Relaxed structures: Pnma GdAlO3(100) on I-42d CuGaS2(110)

2 cells of GdAlO3(100) on 2 of CuGaS2(110), with [010] along [1-10]; the film is strained by +1.4% and +0.3% in the plane and −0.1% along its normal. The learned potential PET-MAD placed the film on the substrate, for up to three pairs of terminations. DFT then relaxed up to 6 Å on each side of the interface, with the rest of the substrate held and the rest of the film rigid, and the same atoms of each slab alone.

The interface (28 Al, 24 Cu, 24 Ga, 28 Gd, 84 O and 48 S atoms), relaxed in r2SCAN+rVV10:
236
Lattice="4.3727 6.0972 0 -8.5019 6.0972 0 0 0 53.76" pbc="T T F"
S -3.189 2.337 6.761
S -5.254 8.434 6.761
S -7.486 5.406 7.086
S -1.048 5.406 7.086
Cu -1.369 3.237 7.615
Ga -5.573 6.471 7.606
Ga 0.864 6.471 7.606
Cu -3.434 9.334 7.615
Cu -6.149 8.968 8.783
Cu 0.289 8.968 8.783
S 0.088 2.283 8.993
S -4.242 5.25 8.961
S 2.195 5.25 8.961
Ga -2.126 6.092 8.958
Ga 4.312 6.092 8.958
S -1.976 8.38 8.993
S -3.174 2.287 10.827
Ga -1.013 3.061 10.837
S -7.455 5.346 10.845
S -1.018 5.346 10.845
Cu -5.294 6.093 10.823
Cu 1.143 6.093 10.823
S -5.239 8.384 10.827
Ga -3.078 9.158 10.837
Cu 0 0 12.713
S 0.029 2.285 12.715
Ga -4.251 3.049 12.713
Ga 2.186 3.049 12.713
S -4.22 5.337 12.712
S 2.218 5.337 12.712
Cu -2.065 6.097 12.713
S -2.035 8.382 12.715
S -3.187 2.288 14.591
Cu -1.032 3.049 14.589
S -1.003 5.334 14.587
Ga -5.283 6.097 14.589
Ga 1.154 6.097 14.589
S -5.252 8.385 14.591
Cu -3.097 9.146 14.589
S -3.067 11.431 14.587
Ga 0 0 16.465
S 0.031 2.288 16.463
Cu -4.251 3.049 16.465
Cu 2.186 3.049 16.465
S -4.221 5.334 16.467
S 2.216 5.334 16.467
Ga -2.065 6.097 16.465
S -2.033 8.385 16.463
Ga -1.032 3.049 18.341
S -7.438 5.337 18.342
S -1.001 5.337 18.342
Cu -5.283 6.097 18.341
Cu 1.154 6.097 18.341
S -5.254 8.382 18.339
S 1.183 8.382 18.339
Ga -3.097 9.146 18.341
Cu 0 0 20.216
S 0.029 2.285 20.218
Ga -4.251 3.049 20.216
Ga 2.186 3.049 20.216
S -4.22 5.337 20.215
S 2.218 5.337 20.215
Cu -2.065 6.097 20.216
S -2.035 8.382 20.218
S -3.187 2.288 22.094
Cu -1.032 3.049 22.092
S -1.003 5.334 22.09
Ga -5.283 6.097 22.092
Ga 1.154 6.097 22.092
S -5.252 8.385 22.094
Cu -3.097 9.146 22.092
S -3.067 11.431 22.09
S 0.042 2.285 23.953
Cu 2.183 3.071 23.956
S -4.223 5.32 23.961
S 2.203 5.344 23.98
Ga -2.069 6.087 23.971
Ga 4.364 6.09 23.969
S -2.03 8.377 23.959
Cu 0.116 9.142 23.961
Ga -1.031 3.048 25.816
Cu -5.293 6.053 25.838
S -5.235 8.336 25.788
S 1.195 8.35 25.817
Ga -3.089 9.146 25.828
S -3.08 11.429 25.848
S -1.023 5.337 25.861
Cu 1.146 6.055 25.902
Ga -4.104 3.218 27.632
Ga -6.326 9.067 27.619
S -0.034 2.28 27.713
Cu -2.163 6.099 27.726
Cu 4.304 6.071 27.72
S -1.961 8.404 27.703
S 2.178 5.252 27.76
S -4.336 5.437 27.782
O -3.309 2.527 29.214
O -5.54 8.386 29.208
O -1.173 5.226 29.363
O -7.434 5.468 29.366
Gd 0.803 6.257 29.963
Gd -3.39 9.367 29.987
Gd -1.259 3.196 30.43
Gd -5.525 6.209 30.4
Al -0.126 0.121 30.505
O 0.593 1.854 30.532
Al 1.983 3.092 30.545
Al -2.268 6.115 30.501
O -0.947 7.586 30.52
Al -4.391 3.181 30.55
O -3.652 4.873 30.605
O -5.18 10.579 30.575
O 0.835 4.324 31.287
O 2.692 6.907 31.256
O -3.413 7.373 31.262
O -1.558 9.968 31.292
O -5.777 8.39 31.946
O -3.42 2.701 31.954
O -1.53 5.407 31.991
O -7.703 5.782 31.994
O -0.929 2.937 32.837
Gd 3.091 4.68 32.819
Gd -1.184 7.718 32.798
O -5.177 5.975 32.854
Al -4.391 7.702 32.942
Al 2.059 7.721 32.943
Al -0.143 4.673 32.959
Al -2.196 10.786 32.96
O 0.673 6.405 33.065
O -3.579 9.446 33.056
Gd 0.925 1.607 33.201
Gd -3.322 4.65 33.194
O 1.262 4.031 34.055
O 3.114 6.611 34.055
O -2.991 7.076 34.053
O -1.144 9.65 34.057
O -3.046 2.514 34.505
O -1.205 5.07 34.515
O -7.3 5.554 34.519
O -5.463 8.123 34.5
Gd 1.004 6.161 35.371
Gd -3.247 9.21 35.371
O 0.535 1.897 35.505
O -3.716 4.946 35.505
Al 1.985 3.15 35.601
Al -2.266 6.198 35.601
Al 4.171 6.199 35.601
Al -0.08 9.247 35.601
O -0.815 7.451 35.697
O -5.066 10.5 35.697
Gd -1.283 3.188 35.828
Gd -5.534 6.237 35.828
O 0.931 4.315 36.716
O 2.751 6.827 36.712
O -3.32 7.364 36.716
O -1.5 9.875 36.712
O -3.38 2.791 37.121
O -1.563 5.302 37.125
O -7.631 5.839 37.121
O -5.814 8.351 37.125
Gd 3.027 4.712 38.011
Gd -1.224 7.761 38.011
O -0.876 2.879 38.141
O -5.127 5.928 38.141
Al -0.141 4.675 38.236
Al -4.392 7.724 38.236
Al 2.046 7.723 38.237
Al -2.205 10.772 38.237
O 0.595 6.471 38.333
O -3.656 9.519 38.333
Gd 0.943 1.588 38.467
Gd -3.308 4.637 38.467
O 1.28 4.047 39.35
O 3.099 6.559 39.354
O -2.971 7.096 39.35
O -1.152 9.607 39.354
O -3.03 2.522 39.762
O -1.213 5.035 39.758
O -7.281 5.571 39.762
O -5.464 8.083 39.758
Gd 1.004 6.161 40.645
Gd -3.247 9.21 40.645
O 0.535 1.897 40.779
O -3.716 4.946 40.779
Al 1.985 3.15 40.876
Al -2.266 6.198 40.876
Al 4.171 6.199 40.876
Al -0.08 9.247 40.876
O -0.815 7.451 40.971
O -5.066 10.5 40.971
Gd -1.283 3.188 41.103
Gd -5.534 6.237 41.103
O 0.927 4.317 41.945
O 2.731 6.825 41.943
O -3.324 7.366 41.945
O -1.52 9.874 41.943
O -3.367 2.778 42.401
O -1.568 5.284 42.402
O -7.618 5.827 42.401
O -5.819 8.332 42.402
Gd 3.04 4.699 43.22
Gd -1.211 7.748 43.22
O -0.892 2.903 43.447
O -5.143 5.951 43.447
Al -0.135 4.695 43.512
Al -4.386 7.744 43.512
Al 2.027 7.709 43.512
Al -2.224 10.758 43.512
O 0.592 6.456 43.611
O -3.659 9.505 43.611
Gd 0.983 1.56 43.764
Gd -3.268 4.608 43.764
O 1.308 4.031 44.491
O 3.116 6.554 44.492
O -2.943 7.079 44.491
O -1.135 9.603 44.492
O -3.051 2.511 45.106
O -1.214 5.074 45.105
O -7.303 5.559 45.106
O -5.465 8.122 45.105
Al 1.938 3.305 46.027
Gd 0.987 6.176 45.992
Al 4.008 6.192 46.027
Al -2.313 6.354 46.027
Gd -3.264 9.225 45.992
Al -0.243 9.24 46.027
O 0.688 1.77 46.054
O -3.563 4.819 46.054
Gd -1.091 3.048 46.332
Gd -5.342 6.096 46.332
O -0.824 7.472 46.271
O -5.075 10.521 46.271
O 0.708 4.208 47.028
O 2.76 7.068 47.029
O -3.543 7.256 47.028
O -1.491 10.117 47.029

The strained slab of Pnma GdAlO3(100) alone (28 Al, 28 Gd and 84 O atoms), relaxed in r2SCAN+rVV10:
140
Lattice="4.3727 6.0972 0 -8.5019 6.0972 0 0 0 30.72" pbc="T T F"
O -3.047 2.267 6.536
O -0.986 5.141 6.535
O -7.298 5.315 6.536
O -5.237 8.19 6.535
O 0.577 1.844 7.315
O -3.674 4.892 7.315
Gd 0.83 6.279 7.262
Gd -3.421 9.328 7.262
Al -0.028 0.087 7.543
Al 2.047 2.98 7.542
Al -4.279 3.135 7.543
O 3.254 4.541 7.491
Al -2.204 6.029 7.542
O -0.997 7.589 7.491
Gd -1.259 3.161 7.579
Gd -5.51 6.209 7.579
O 0.94 4.215 8.493
O 2.82 6.836 8.494
O -3.311 7.264 8.493
O -1.431 9.885 8.494
O -3.388 2.743 9.069
O -1.545 5.312 9.068
O -7.639 5.792 9.069
O -5.796 8.361 9.068
Gd 3.006 4.718 9.828
Gd -1.245 7.767 9.828
O -0.901 2.904 10.003
O -5.152 5.952 10.003
Al -0.138 4.638 10.078
O 0.652 6.408 10.086
Al -4.389 7.687 10.077
Al 2.074 7.722 10.078
O -3.599 9.457 10.086
Al -2.177 10.771 10.078
Gd 0.932 1.592 10.348
Gd -3.319 4.64 10.348
O 1.271 4.046 11.197
O 3.09 6.579 11.199
O -2.98 7.095 11.197
O -1.161 9.628 11.199
O -3.042 2.503 11.63
O -1.208 5.057 11.627
O -7.293 5.552 11.63
O -5.459 8.105 11.627
Gd 1.011 6.148 12.494
Gd -3.24 9.196 12.494
O 0.542 1.883 12.629
O -3.709 4.932 12.629
Al 1.992 3.136 12.725
Al -2.259 6.185 12.725
Al 4.178 6.185 12.725
Al -0.072 9.234 12.725
O -0.808 7.438 12.821
O -5.059 10.486 12.821
Gd -1.276 3.174 12.952
Gd -5.527 6.223 12.952
O 0.938 4.302 13.84
O 2.758 6.813 13.836
O -3.313 7.351 13.84
O -1.493 9.862 13.836
O -3.373 2.777 14.244
O -1.556 5.289 14.249
O -7.624 5.826 14.244
O -5.807 8.337 14.249
Gd 3.034 4.699 15.134
Gd -1.217 7.747 15.134
O -0.869 2.865 15.264
O -5.12 5.914 15.264
Al -0.134 4.662 15.36
Al -4.385 7.71 15.36
Al 2.053 7.71 15.36
Al -2.198 10.758 15.36
O 0.602 6.457 15.457
O -3.649 9.506 15.457
Gd 0.95 1.574 15.591
Gd -3.301 4.623 15.591
O 1.287 4.034 16.474
O 3.106 6.545 16.478
O -2.964 7.082 16.474
O -1.145 9.594 16.478
O -3.023 2.509 16.886
O -1.206 5.021 16.881
O -7.274 5.557 16.886
O -5.457 8.07 16.881
Gd 1.011 6.148 17.769
Gd -3.24 9.196 17.769
O 0.542 1.883 17.903
O -3.709 4.932 17.903
Al 1.992 3.136 18
Al -2.259 6.185 18
Al 4.178 6.185 18
Al -0.072 9.234 18
O -0.808 7.438 18.095
O -5.059 10.486 18.095
Gd -1.276 3.174 18.226
Gd -5.527 6.223 18.226
O 0.934 4.303 19.069
O 2.738 6.812 19.067
O -3.317 7.352 19.069
O -1.513 9.86 19.067
O -3.36 2.764 19.524
O -1.56 5.27 19.526
O -7.611 5.813 19.524
O -5.811 8.319 19.526
Gd 3.047 4.685 20.344
Gd -1.204 7.734 20.344
O -0.885 2.889 20.571
Al -0.127 4.682 20.635
O -5.136 5.938 20.571
Al -4.378 7.73 20.635
Al 2.034 7.695 20.635
Al -2.217 10.744 20.635
O 0.599 6.442 20.735
O -3.652 9.491 20.735
Gd 0.99 1.546 20.888
Gd -3.261 4.595 20.888
O 1.315 4.017 21.615
O 3.123 6.54 21.616
O -2.936 7.066 21.615
O -1.128 9.589 21.616
O -3.044 2.497 22.229
O -1.207 5.06 22.229
O -7.295 5.546 22.229
O -5.458 8.109 22.229
Gd 0.994 6.163 23.116
Gd -3.257 9.211 23.116
O 0.696 1.756 23.178
Al 1.946 3.292 23.151
O -3.555 4.805 23.178
Al 4.015 6.178 23.15
Al -2.305 6.34 23.151
Al -0.236 9.227 23.15
O -0.817 7.458 23.395
O -5.068 10.507 23.395
Gd -1.084 3.034 23.456
Gd -5.335 6.083 23.456
O 0.715 4.194 24.152
O 2.767 7.054 24.153
O -3.535 7.243 24.152
O -1.484 10.103 24.153
